Relaxed structures: I41/amd YSi2(001) on P63/mmc Ru(10-10)

3 cells of YSi2(001) on 4 of Ru(10-10), with [1-10] along [1-210]; the film is strained by +1.8% and −3.4% in the plane and +1.3% along its normal. The learned potential PET-MAD placed the film on the substrate, for up to three pairs of terminations. DFT then relaxed up to 6 Å on each side of the interface, with the rest of the substrate held and the rest of the film rigid, and the same atoms of each slab alone.

The interface (40 Ru, 24 Si and 12 Y atoms), relaxed in r2SCAN+rVV10:
76
Lattice="-5.3983 0 0 -2.6992 -8.5338 0 0 0 38.4" pbc="T T F"
Ru -5.397 -5.338 6.946
Ru -2.698 -5.338 6.946
Ru -5.397 -1.071 6.946
Ru -2.698 -1.071 6.946
Ru -6.746 -7.471 7.608
Ru -4.047 -7.471 7.608
Ru -4.047 -3.204 7.608
Ru -1.348 -3.204 7.608
Ru -6.749 -5.335 9.131
Ru -4.05 -5.335 9.131
Ru -4.05 -1.068 9.131
Ru -1.35 -1.068 9.131
Ru -5.399 -7.469 9.901
Ru -2.699 -7.469 9.901
Ru -5.399 -3.202 9.901
Ru -2.699 -3.202 9.901
Ru -5.399 -5.334 11.486
Ru -2.7 -5.334 11.486
Ru -5.399 -1.067 11.486
Ru -2.7 -1.067 11.486
Ru -6.75 -7.48 12.253
Ru -4.048 -7.48 12.25
Ru -4.048 -3.189 12.253
Ru -1.351 -3.189 12.25
Ru -6.777 -5.334 13.78
Ru -4.02 -5.335 13.78
Ru -4.049 -1.068 13.876
Ru -1.35 -1.068 13.876
Ru -5.398 -7.502 14.595
Ru -2.697 -7.486 14.606
Ru -5.399 -3.167 14.595
Ru -2.702 -3.183 14.606
Ru -5.399 -5.335 15.888
Ru -2.699 -5.335 16.042
Ru -5.397 -1.074 16.213
Ru -2.701 -1.062 16.214
Ru -6.723 -7.319 16.956
Ru -4.074 -7.326 16.956
Ru -4.074 -3.351 16.956
Ru -1.324 -3.344 16.955
Si -5.397 -5.336 18.159
Si -2.696 -8.518 18.405
Si -2.7 -2.153 18.406
Y -2.698 -5.336 19.334
Y -5.397 -8.115 19.654
Y -5.397 -2.558 19.654
Si -5.396 -5.337 20.612
Si -2.7 -8.165 20.75
Si -2.695 -2.51 20.75
Si -4.045 -6.701 21.951
Si -1.351 -3.974 21.951
Si -4.047 -1.07 21.994
Y -6.739 -6.736 23.172
Y -4.054 -3.94 23.172
Y -1.348 -1.071 23.164
Si -4.047 -6.761 24.349
Si -1.348 -3.916 24.349
Si -4.047 -1.072 24.349
Si -5.395 -8.184 25.631
Si -2.696 -5.339 25.631
Si -5.395 -2.495 25.631
Y -2.696 -8.186 26.754
Y -5.395 -5.341 26.754
Y -2.696 -2.497 26.754
Si -5.395 -8.189 27.954
Si -2.696 -5.344 27.954
Si -5.395 -2.499 27.954
Si -6.74 -6.761 29.22
Si -4.04 -3.916 29.22
Si -1.341 -1.072 29.22
Y -4.044 -6.76 30.406
Y -1.345 -3.916 30.406
Y -4.044 -1.071 30.406
Si -6.746 -6.76 31.515
Si -4.046 -3.915 31.515
Si -1.347 -1.07 31.515

The strained slab of I41/amd YSi2(001) alone (24 Si and 12 Y atoms), relaxed in r2SCAN+rVV10:
36
Lattice="-5.3983 0 0 -2.6992 -8.5338 0 0 0 26.88" pbc="T T F"
Si -2.692 -8.185 6.939
Si -5.392 -5.341 6.939
Si -2.692 -2.496 6.939
Y -5.391 -8.185 8.079
Y -2.692 -5.341 8.079
Y -5.391 -2.496 8.079
Si -2.691 -8.186 9.226
Si -5.39 -5.341 9.226
Si -2.691 -2.496 9.226
Si -4.041 -6.764 10.474
Si -1.342 -3.919 10.474
Si -4.041 -1.075 10.474
Y -6.74 -6.764 11.657
Y -4.041 -3.919 11.657
Y -1.342 -1.075 11.657
Si -4.042 -6.763 12.794
Si -1.343 -3.919 12.794
Si -4.042 -1.074 12.794
Si -5.389 -8.186 14.076
Si -2.69 -5.342 14.076
Si -5.389 -2.497 14.076
Y -2.691 -8.188 15.2
Y -5.39 -5.343 15.2
Y -2.691 -2.499 15.2
Si -5.39 -8.191 16.399
Si -2.691 -5.346 16.399
Si -5.39 -2.502 16.399
Si -6.734 -6.763 17.665
Si -4.035 -3.919 17.665
Si -1.336 -1.074 17.665
Y -4.038 -6.763 18.851
Y -1.339 -3.918 18.851
Y -4.038 -1.073 18.851
Si -6.74 -6.762 19.961
Si -4.041 -3.917 19.961
Si -1.342 -1.073 19.961
